Relaxed structures from a DFT study of Fe on Ga's site at the Ga core of the 30° Shockley partial in GaAs (F-43m)

They can include metastable forms and reference structures, such as a clean host or a free molecule. Learned potentials proposed many of the starting structures, and made any amorphous part.

The defect in the dipole's cell (As288FeGa287, charge -1, net moment 4 μB), relaxed in r2SCAN:
576
Lattice="21.4436 -19.6645 0.9696 20.3312 19.6645 -0.8532 0 0 16.0337" pbc="T T T"
As 12.495 9.412 -0.362
Ga 28.726 10.221 -0.285
As 17.197 6.135 -0.184
As 24.155 6.121 -0.15
Ga 19.519 6.944 -0.151
Ga 26.463 6.933 -0.202
As 19.49 9.396 -0.165
As 26.429 9.386 -0.208
Ga 14.83 10.225 -0.235
Ga 21.807 10.209 -0.158
As 14.854 12.682 -0.212
Ga 24.115 13.478 -0.151
As 21.916 2.851 -0.07
Ga 17.263 3.685 -0.118
Ga 24.223 3.668 -0.095
As 21.805 12.663 -0.125
Ga 17.184 13.499 -0.136
As 24.137 15.932 -0.078
As 17.245 15.951 -0.057
Ga 22.028 0.399 0.047
Ga 19.574 16.783 -0.025
As 12.97 -0.454 0.142
Ga 15.215 0.417 0.053
Ga 26.863 -2.859 0.236
Ga 12.987 -2.916 0.288
As 31.645 -3.58 0.39
Ga 10.73 -6.305 0.471
Ga 31.623 -6.057 0.49
As 10.758 -3.895 0.476
As 8.393 -7.008 0.596
Ga 6.099 -2.9 0.719
Ga 33.998 -2.755 0.856
As 6.14 -0.425 0.858
Ga 3.901 0.443 0.964
As 41.215 -0.419 1.093
Ga 38.909 0.401 1.114
As 4.218 2.886 1.202
As 34.114 -0.324 1.268
Ga 6.578 3.689 1.266
As 6.636 6.146 1.368
Ga 34.509 3.752 1.489
As 34.523 6.197 1.547
Ga 8.98 6.935 1.556
Ga 11.329 10.264 1.615
As 11.428 2.812 1.682
As 32.206 2.981 1.693
As 13.69 6.134 1.72
Ga 29.917 6.989 1.674
As 29.894 9.431 1.696
As 9.583 -0.62 1.764
Ga 13.744 3.679 1.797
As 27.627 6.13 1.793
Ga 16.019 6.95 1.805
As 16.002 9.405 1.782
As 22.964 9.389 1.842
Ga 18.327 10.218 1.837
Ga 25.274 10.2 1.805
As 25.264 12.652 1.834
As 18.435 2.858 1.91
As 25.387 2.854 1.914
Ga 20.749 3.671 1.921
Ga 27.688 3.672 1.855
As 20.682 6.124 1.862
Ga 22.996 6.935 1.854
As 18.339 12.673 1.87
Ga 20.659 13.491 1.89
As 23.22 -0.42 2.049
As 30.026 -0.409 1.972
Ga 25.524 0.4 2.012
As 20.708 15.946 1.97
Ga 23.023 16.776 1.955
As 16.278 -0.413 2.114
Ga 11.766 0.398 2.075
Ga 18.577 0.41 2.07
As 18.727 -16.795 2.204
Ga 21.031 -15.963 2.174
As 21.043 -3.684 2.191
Ga 16.409 -2.866 2.217
Ga 23.356 -2.871 2.192
As 21.104 -13.505 2.251
Ga 16.495 -12.669 2.313
Ga 23.421 -12.686 2.261
As 16.501 -10.216 2.338
As 23.448 -10.228 2.289
Ga 18.809 -9.404 2.292
Ga 25.771 -9.414 2.332
As 18.788 -6.951 2.275
As 25.765 -6.958 2.306
Ga 21.1 -6.137 2.257
As 14.117 -3.703 2.307
As 28.05 -3.68 2.285
Ga 30.373 -2.82 2.315
Ga 14.156 -6.158 2.353
Ga 28.091 -6.134 2.376
Ga 9.556 -3.008 2.407
Ga 32.163 0.627 2.403
As 30.45 -10.254 2.482
Ga 11.878 -9.442 2.469
As 11.861 -6.997 2.497
As 32.794 -6.927 2.531
Ga 7.235 -6.201 2.615
Ga 35.138 -6.134 2.75
As 7.251 -3.756 2.668
Ga 7.494 0.416 2.745
As 35.19 -3.679 2.829
Ga 37.544 -2.877 2.927
As 2.831 -0.424 2.973
Ga 0.543 0.419 3.026
As 37.773 -0.426 3.123
Ga 35.473 0.356 3.218
As 7.796 2.83 3.258
As 35.612 2.853 3.462
Ga 10.169 3.59 3.607
As 10.164 6.075 3.593
Ga 33.38 6.992 3.567
As 12.495 9.41 3.647
Ga 31.096 3.842 3.693
As 31.053 6.26 3.686
Ga 12.493 6.937 3.698
Ga 28.74 10.221 3.72
As 14.928 2.856 3.845
As 17.192 6.127 3.825
Ga 26.471 6.944 3.802
As 19.492 9.395 3.842
As 26.435 9.397 3.798
Ga 14.828 10.227 3.773
Ga 21.81 10.211 3.85
As 14.847 12.688 3.799
As 21.92 2.854 3.936
As 28.847 2.86 3.85
Ga 17.256 3.673 3.895
Ga 24.225 3.669 3.912
As 24.163 6.123 3.856
Ga 19.515 6.94 3.858
As 21.818 12.668 3.881
Ga 17.179 13.495 3.876
Ga 24.131 13.487 3.855
As 24.182 15.947 3.927
Ga 22.063 0.403 4.044
Ga 28.907 0.378 3.995
As 17.232 15.949 3.965
Ga 19.559 16.778 3.989
As 19.767 -0.416 4.065
As 26.62 -0.423 4.066
Ga 15.058 0.413 4.087
As 22.182 -16.783 4.171
Ga 17.573 -15.974 4.227
Ga 24.508 -15.953 4.183
As 17.577 -3.688 4.218
As 24.529 -3.693 4.22
Ga 19.879 -2.868 4.185
As 12.734 -0.434 4.198
As 17.637 -13.51 4.299
As 24.582 -13.498 4.268
Ga 19.944 -12.687 4.263
Ga 26.913 -12.683 4.331
As 19.963 -10.228 4.292
Ga 22.278 -9.412 4.289
As 15.327 -6.962 4.342
As 22.263 -6.957 4.271
Ga 17.63 -6.141 4.28
Ga 24.584 -6.146 4.295
Ga 12.94 -2.883 4.3
Ga 26.848 -2.867 4.253
As 13.049 -10.236 4.443
As 26.95 -10.222 4.35
Ga 15.349 -9.411 4.354
As 29.299 -6.931 4.407
As 31.66 -3.578 4.396
Ga 29.284 -9.403 4.459
Ga 10.671 -6.142 4.488
Ga 31.631 -6.058 4.497
As 10.637 -3.661 4.5
As 8.385 -6.994 4.604
Ga 6.169 -2.902 4.721
Ga 34.045 -2.832 4.843
As 6.417 -0.437 4.815
Ga 4.089 0.416 4.934
Ga 32.243 0.653 4.875
As 41.147 -0.422 5.12
Ga 38.852 0.411 5.182
As 4.248 2.874 5.201
As 34.375 -0.424 5.277
Ga 6.594 3.679 5.259
As 6.646 6.14 5.364
Ga 34.517 3.747 5.487
As 34.534 6.191 5.549
Ga 8.986 6.934 5.557
Ga 11.329 10.262 5.623
As 11.386 2.788 5.713
As 32.23 2.979 5.652
As 13.678 6.116 5.733
Ga 29.907 7.003 5.714
As 29.89 9.441 5.717
Ga 13.724 3.654 5.814
Ga 27.677 3.679 5.835
As 27.62 6.137 5.803
Ga 16.011 6.938 5.812
As 16 9.395 5.786
As 22.962 9.386 5.85
Ga 18.327 10.211 5.842
Ga 25.272 10.195 5.814
As 25.259 12.646 5.848
As 18.441 2.859 5.917
As 25.378 2.854 5.924
Ga 20.753 3.671 5.929
As 20.685 6.123 5.869
Ga 22.998 6.934 5.859
As 18.343 12.666 5.873
Ga 20.663 13.488 5.893
Ga 23.032 16.781 5.948
As 30.236 -0.352 5.965
Ga 18.596 0.41 6.042
As 20.717 15.944 5.969
As 16.303 -0.419 6.061
As 23.19 -0.423 6.079
Ga 25.48 0.4 6.055
As 18.713 -16.789 6.22
Ga 21.027 -15.96 6.186
As 21.038 -3.687 6.205
Ga 16.411 -2.871 6.21
Ga 23.35 -2.874 6.205
As 21.098 -13.502 6.261
Ga 16.504 -12.671 6.319
Ga 23.416 -12.678 6.271
As 16.503 -10.219 6.35
As 23.448 -10.222 6.297
Ga 18.81 -9.406 6.303
Ga 25.774 -9.407 6.342
As 18.786 -6.953 6.289
As 25.774 -6.948 6.314
Ga 14.161 -6.161 6.348
Ga 21.097 -6.14 6.27
As 14.119 -3.707 6.285
As 28.074 -3.66 6.288
Ga 30.403 -2.784 6.32
Ga 11.627 0.387 6.272
Ga 11.877 -9.443 6.446
As 11.864 -7.001 6.439
Ga 28.103 -6.12 6.383
As 30.451 -10.256 6.489
As 32.79 -6.929 6.543
Ga 7.229 -6.215 6.634
Ga 9.524 -3.007 6.625
As 7.226 -3.774 6.714
Ga 35.132 -6.142 6.772
As 35.175 -3.686 6.867
As 2.87 -0.416 6.909
Ga 7.353 0.436 6.944
Ga 37.526 -2.874 6.951
Ga 0.576 0.42 6.984
As 37.706 -0.416 7.192
As 9.518 -0.613 7.254
Ga 35.406 0.442 7.33
As 7.758 2.855 7.287
As 35.6 2.9 7.49
Ga 10.147 3.607 7.63
As 10.155 6.085 7.604
Ga 33.376 6.989 7.574
Ga 31.093 3.728 7.687
As 31.071 6.182 7.685
Ga 12.489 6.938 7.707
As 12.495 9.409 7.654
Ga 28.725 10.221 7.734
As 28.819 2.883 7.849
As 17.197 6.135 7.833
Ga 26.462 6.934 7.816
As 26.428 9.386 7.81
Ga 14.832 10.216 7.779
As 14.858 12.673 7.804
Ga 29.001 0.436 7.929
As 14.949 2.855 7.852
As 21.916 2.851 7.948
Ga 17.263 3.685 7.899
Ga 24.223 3.668 7.924
As 24.154 6.121 7.868
Ga 19.519 6.943 7.866
As 19.491 9.395 7.851
Ga 21.807 10.208 7.858
As 21.806 12.662 7.892
Ga 17.188 13.491 7.88
Ga 24.116 13.477 7.865
As 24.138 15.932 7.938
As 26.698 -0.411 8.041
As 17.252 15.944 7.963
Ga 19.581 16.779 7.993
As 19.724 -0.415 8.084
Ga 15.216 0.417 8.07
Ga 22.026 0.399 8.066
As 22.191 -16.784 8.171
Ga 24.517 -15.956 8.181
As 17.56 -3.685 8.229
As 24.539 -3.685 8.226
Ga 19.865 -2.867 8.195
As 12.971 -0.454 8.159
Ga 17.579 -15.966 8.25
As 17.637 -13.505 8.313
As 24.585 -13.5 8.268
Ga 19.946 -12.686 8.276
Ga 26.918 -12.694 8.333
As 19.967 -10.228 8.302
Ga 22.281 -9.41 8.3
As 22.27 -6.954 8.279
Ga 17.618 -6.139 8.291
Ga 24.59 -6.14 8.301
Ga 12.987 -2.915 8.305
Ga 26.86 -2.859 8.254
As 26.95 -10.23 8.357
Ga 15.338 -9.414 8.363
As 15.312 -6.96 8.353
As 29.293 -6.936 8.417
As 31.643 -3.586 8.41
As 13.028 -10.222 8.45
Ga 29.282 -9.409 8.466
Ga 10.729 -6.304 8.488
Ga 31.624 -6.065 8.51
As 10.757 -3.894 8.494
As 8.393 -7.008 8.614
Ga 6.1 -2.901 8.735
Ga 34.005 -2.808 8.87
As 6.142 -0.426 8.872
Ga 3.904 0.443 8.978
As 41.226 -0.423 9.109
Ga 38.931 0.407 9.172
As 4.219 2.886 9.219
As 34.164 -0.37 9.285
Ga 6.578 3.688 9.282
As 6.635 6.145 9.385
Ga 34.5 3.738 9.543
As 34.527 6.184 9.56
Ga 8.98 6.932 9.572
Ga 11.328 10.257 9.632
As 11.428 2.812 9.699
As 32.196 2.993 9.702
As 13.69 6.134 9.737
Ga 29.914 6.991 9.698
As 29.893 9.433 9.715
As 9.583 -0.619 9.78
Ga 13.743 3.679 9.814
As 27.626 6.132 9.812
Ga 16.019 6.95 9.822
As 16.001 9.405 9.801
Ga 25.273 10.201 9.822
As 18.435 2.859 9.928
As 25.387 2.854 9.933
Ga 20.748 3.672 9.939
Ga 27.688 3.674 9.876
As 20.682 6.124 9.879
Ga 22.996 6.936 9.872
As 22.963 9.389 9.86
Ga 18.328 10.216 9.853
As 18.34 12.669 9.887
As 25.264 12.653 9.851
Ga 20.659 13.489 9.907
As 30.049 -0.411 9.984
Ga 25.524 0.401 10.035
As 20.71 15.943 9.989
Ga 23.024 16.775 9.971
As 16.278 -0.413 10.131
As 23.221 -0.42 10.069
Ga 11.766 0.398 10.092
Ga 18.576 0.41 10.088
As 18.729 -16.793 10.23
Ga 21.037 -15.962 10.193
As 21.042 -3.685 10.207
Ga 16.409 -2.866 10.234
Ga 23.355 -2.871 10.209
As 21.103 -13.505 10.269
Ga 16.499 -12.676 10.335
Ga 23.421 -12.686 10.278
As 23.447 -10.229 10.306
Ga 18.809 -9.408 10.309
Ga 25.771 -9.415 10.349
As 18.788 -6.953 10.291
As 25.765 -6.958 10.322
Ga 21.099 -6.139 10.274
As 14.116 -3.702 10.324
As 28.049 -3.68 10.299
Ga 30.374 -2.827 10.34
As 16.501 -10.222 10.354
Ga 14.156 -6.157 10.37
Ga 28.091 -6.135 10.394
Ga 9.556 -3.007 10.425
Ga 32.183 0.649 10.401
As 30.448 -10.257 10.499
Ga 11.878 -9.441 10.486
As 11.861 -6.997 10.513
As 32.793 -6.935 10.549
Ga 7.234 -6.201 10.633
As 7.251 -3.756 10.686
Ga 35.139 -6.152 10.765
As 35.193 -3.705 10.845
Ga 7.493 0.416 10.761
Ga 37.546 -2.886 10.948
As 2.839 -0.425 10.986
Ga 0.554 0.419 11.046
As 37.795 -0.437 11.157
Ga 35.496 0.338 11.266
As 7.795 2.829 11.275
As 35.615 2.839 11.498
Ga 10.168 3.59 11.624
As 10.163 6.075 11.61
Ga 33.384 6.987 11.586
Ga 31.103 3.834 11.728
As 31.056 6.253 11.704
Ga 12.493 6.937 11.715
As 12.495 9.409 11.665
Ga 28.739 10.221 11.739
As 17.191 6.128 11.843
Ga 26.47 6.945 11.822
As 26.434 9.398 11.816
Ga 14.827 10.229 11.793
As 14.844 12.688 11.823
As 14.928 2.857 11.862
As 28.851 2.859 11.868
Ga 17.255 3.675 11.912
Ga 24.225 3.669 11.93
As 24.162 6.124 11.874
Ga 19.514 6.941 11.876
As 19.491 9.395 11.86
Ga 21.809 10.212 11.867
As 21.816 12.668 11.9
Ga 17.178 13.494 11.893
Ga 24.13 13.488 11.873
As 24.181 15.947 11.945
Ga 28.929 0.378 12.013
As 21.92 2.854 11.953
As 17.232 15.943 11.985
Ga 19.557 16.778 12.005
As 19.767 -0.416 12.082
As 26.637 -0.421 12.081
Ga 15.057 0.413 12.104
Ga 22.062 0.403 12.062
As 22.181 -16.783 12.191
Ga 24.507 -15.954 12.2
As 17.577 -3.688 12.234
As 24.531 -3.691 12.237
Ga 19.879 -2.868 12.202
As 12.733 -0.433 12.215
Ga 17.574 -15.98 12.261
As 17.637 -13.513 12.321
As 24.582 -13.498 12.285
Ga 19.943 -12.688 12.284
Ga 26.912 -12.685 12.348
As 19.963 -10.229 12.31
Ga 22.278 -9.412 12.307
As 22.264 -6.956 12.288
Ga 17.63 -6.141 12.297
Ga 24.585 -6.145 12.311
Ga 12.94 -2.883 12.317
Ga 26.851 -2.867 12.271
As 26.948 -10.225 12.367
Ga 15.349 -9.412 12.37
As 15.327 -6.963 12.358
As 29.294 -6.937 12.424
As 31.653 -3.595 12.409
As 13.05 -10.24 12.457
Ga 29.281 -9.407 12.476
Ga 10.671 -6.141 12.505
Ga 31.625 -6.068 12.515
As 10.637 -3.66 12.517
As 8.384 -6.993 12.622
Ga 6.168 -2.901 12.738
Ga 34.033 -2.829 12.837
As 6.417 -0.437 12.833
Ga 32.307 0.624 12.888
Ga 4.089 0.416 12.953
As 41.162 -0.424 13.131
Ga 38.868 0.398 13.231
As 4.247 2.874 13.218
As 34.427 -0.471 13.304
Ga 6.593 3.678 13.276
As 6.646 6.14 13.381
Ga 34.541 3.738 13.552
As 34.536 6.189 13.565
Ga 8.985 6.934 13.574
Ga 11.328 10.265 13.64
As 11.385 2.788 13.73
As 32.251 2.957 13.669
Ga 29.912 6.997 13.734
As 29.892 9.437 13.734
Ga 13.723 3.654 13.832
As 13.678 6.117 13.751
As 27.622 6.136 13.82
Ga 16.01 6.941 13.83
As 15.998 9.398 13.806
Ga 25.272 10.196 13.832
As 18.44 2.859 13.934
As 25.38 2.854 13.94
Ga 20.752 3.672 13.946
Ga 27.68 3.678 13.853
As 20.684 6.124 13.886
Ga 22.997 6.934 13.877
As 22.962 9.387 13.867
Ga 18.325 10.213 13.861
As 25.258 12.647 13.866
As 18.341 12.667 13.892
Ga 20.66 13.49 13.911
As 30.265 -0.353 13.975
As 20.714 15.945 13.987
Ga 23.029 16.782 13.966
As 16.303 -0.419 14.077
As 23.194 -0.423 14.094
Ga 18.595 0.41 14.059
Ga 25.487 0.399 14.068
Ga 21.017 -15.959 14.206
As 21.039 -3.686 14.222
Ga 16.41 -2.871 14.227
Ga 23.351 -2.873 14.221
As 18.71 -16.792 14.254
As 21.1 -13.501 14.28
Ga 16.501 -12.667 14.341
Ga 23.416 -12.677 14.288
As 23.449 -10.221 14.315
Ga 18.81 -9.404 14.32
As 18.787 -6.951 14.305
As 25.774 -6.948 14.331
Ga 21.098 -6.139 14.286
As 14.119 -3.708 14.302
As 28.076 -3.66 14.304
Ga 30.406 -2.787 14.334
Ga 11.626 0.387 14.289
As 16.503 -10.215 14.366
Ga 25.774 -9.406 14.359
Ga 14.161 -6.161 14.364
Ga 28.104 -6.12 14.4
As 30.451 -10.256 14.506
Ga 11.878 -9.445 14.461
As 11.865 -7.002 14.454
As 32.791 -6.928 14.56
Ga 9.523 -3.007 14.642
Ga 7.228 -6.214 14.651
As 7.225 -3.773 14.731
Ga 35.129 -6.118 14.792
As 35.17 -3.668 14.884
As 2.871 -0.416 14.928
Ga 37.528 -2.842 14.963
Ga 0.576 0.417 15.003
Ga 7.351 0.436 14.963
As 37.662 -0.397 15.185
As 9.517 -0.613 15.272
As 7.758 2.856 15.304
Fe 35.371 0.419 15.355
As 35.614 2.861 15.527
Ga 10.147 3.608 15.647
As 10.155 6.086 15.621
Ga 33.378 6.991 15.588
Ga 31.106 3.708 15.706
As 31.077 6.169 15.699
Ga 12.489 6.941 15.724
Ga 29.01 0.435 15.935
As 14.949 2.855 15.869
As 28.823 2.881 15.863
As 19.725 -0.415 16.099
As 26.704 -0.411 16.053
As 22.189 -16.785 16.187
Ga 24.514 -15.956 16.198
As 17.56 -3.684 16.245
As 24.541 -3.683 16.243
Ga 19.866 -2.866 16.212
Ga 17.549 -15.948 16.276
As 17.644 -13.49 16.331
As 24.585 -13.5 16.285
Ga 19.948 -12.677 16.293
Ga 26.918 -12.694 16.35
As 19.97 -10.22 16.319
Ga 22.284 -9.406 16.317
As 22.272 -6.951 16.296
Ga 17.618 -6.138 16.307
Ga 24.592 -6.138 16.318
As 26.95 -10.23 16.373
Ga 15.337 -9.412 16.379
As 15.312 -6.958 16.37
As 29.294 -6.934 16.434
As 13.028 -10.22 16.466
Ga 29.282 -9.407 16.482
